Relaxed structures from a DFT study of a free-standing (011) film of 6 cation layers cut from polar orthorhombic (Pca21) HfO2; polar axis c, with 1 × (OH⁻ added on the positive face and H⁺ added on the negative face) per 37 Å² cell

They can include metastable forms, forms that only their symmetry keeps from distorting, and reference structures, such as a clean host or a free molecule. Many lattices were held, and may come from another functional. Learned potentials proposed many of the starting structures, and made any amorphous part.

A film (2 H, 12 Hf and 25 O atoms), relaxed in r2SCAN+rVV10:
39
Lattice="5.2247 0 0 0 7.1084 0 0 0 26.3" pbc="T T F"
H 4.74 7.096 7.017
O 5.136 6.668 7.776
O 4.005 1.726 9.512
Hf 0.102 0.139 9.625
O 1.318 1.805 9.599
O 3.517 4.391 10.04
O 0.863 5.248 10.014
Hf 5.223 3.369 10.104
Hf 2.735 1.649 11.137
O 3.912 6.913 11.163
Hf 2.43 5.343 11.362
O 1.297 0.146 11.514
O 4.423 2.67 11.842
O 1.623 3.357 11.782
O 3.858 5.114 13.015
Hf 5.012 7.011 13.087
O 3.206 0.916 13.347
O 1.249 5.42 13.302
Hf 0.161 3.589 13.365
O 0.648 1.557 13.911
O 3.935 3.308 14.82
Hf 2.783 5.248 14.862
Hf 2.403 1.669 15.007
O 1.367 3.626 15.13
O 4.536 6.376 15.149
O 1.893 6.85 15.716
O 3.801 1.553 16.625
Hf 5.027 3.37 16.643
O 3.298 4.581 16.842
O 1.2 1.813 16.912
Hf 0.074 7.057 16.99
O 0.647 5.062 17.401
Hf 2.683 1.569 18.38
Hf 2.366 5.24 18.438
O 3.839 6.808 18.452
O 4.576 2.708 18.638
O 1.4 0.01 18.729
O 2.088 3.382 19.204
H 0.046 2.911 19.283

A film (2 H, 12 Hf and 25 O atoms), relaxed in r2SCAN+rVV10:
39
Lattice="5.2247 0 0 0 7.1084 0 0 0 26.2" pbc="T T F"
H 0.246 6.135 7.021
O 5.144 6.768 7.657
O 3.995 1.737 9.423
Hf 0.099 0.151 9.517
O 1.313 1.818 9.499
O 3.513 4.405 9.925
O 0.86 5.244 9.892
Hf 5.213 3.368 10.011
Hf 2.723 1.65 11.036
O 3.896 6.914 11.058
Hf 2.42 5.343 11.249
O 1.273 0.144 11.393
O 4.402 2.681 11.748
O 1.608 3.363 11.68
O 3.844 5.119 12.911
Hf 4.995 7.013 12.979
O 3.187 0.915 13.241
O 1.235 5.428 13.198
Hf 0.148 3.597 13.265
O 0.633 1.56 13.803
O 3.92 3.311 14.716
Hf 2.767 5.253 14.757
Hf 2.387 1.671 14.902
O 1.353 3.63 15.028
O 4.52 6.381 15.044
O 1.878 6.854 15.612
O 3.784 1.557 16.521
Hf 5.011 3.374 16.54
O 3.282 4.586 16.738
O 1.183 1.816 16.807
Hf 0.058 7.061 16.886
O 0.632 5.066 17.297
Hf 2.667 1.572 18.276
Hf 2.351 5.244 18.335
O 3.824 6.811 18.349
O 4.56 2.712 18.535
O 1.384 0.013 18.626
O 2.072 3.385 19.101
H 0.03 2.914 19.179

A film (2 H, 12 Hf and 25 O atoms), relaxed in r2SCAN+rVV10:
39
Lattice="5.2247 0 0 0 7.1084 0 0 0 26.3" pbc="T T F"
H 4.772 7.1 6.981
O 5.16 6.68 7.748
O 4.024 1.736 9.487
Hf 0.121 0.152 9.596
O 1.337 1.818 9.572
O 3.531 4.39 10.01
O 0.876 5.257 9.985
Hf 0.018 3.377 10.085
Hf 2.754 1.663 11.11
O 3.928 6.92 11.133
Hf 2.446 5.349 11.328
O 1.316 0.158 11.483
O 4.445 2.674 11.824
O 1.639 3.365 11.762
O 3.874 5.113 12.975
Hf 5.032 7.019 13.049
O 3.226 0.928 13.324
O 1.266 5.432 13.264
Hf 0.176 3.598 13.358
O 0.663 1.56 13.886
O 3.955 3.325 14.823
Hf 2.801 5.252 14.809
Hf 2.42 1.704 14.966
O 1.405 3.63 15.091
O 4.583 6.351 15.097
O 1.922 6.874 15.671
O 3.871 1.478 16.533
Hf 4.999 3.368 16.703
O 3.32 4.671 16.793
O 1.25 1.84 16.942
Hf 0.166 7.032 16.901
O 0.728 5.051 17.378
Hf 2.838 1.527 18.304
Hf 2.447 5.279 18.42
O 3.93 6.826 18.431
O 4.355 2.888 18.583
O 1.484 7.063 18.688
H 0.913 3.253 19.319
O 1.89 3.37 19.273
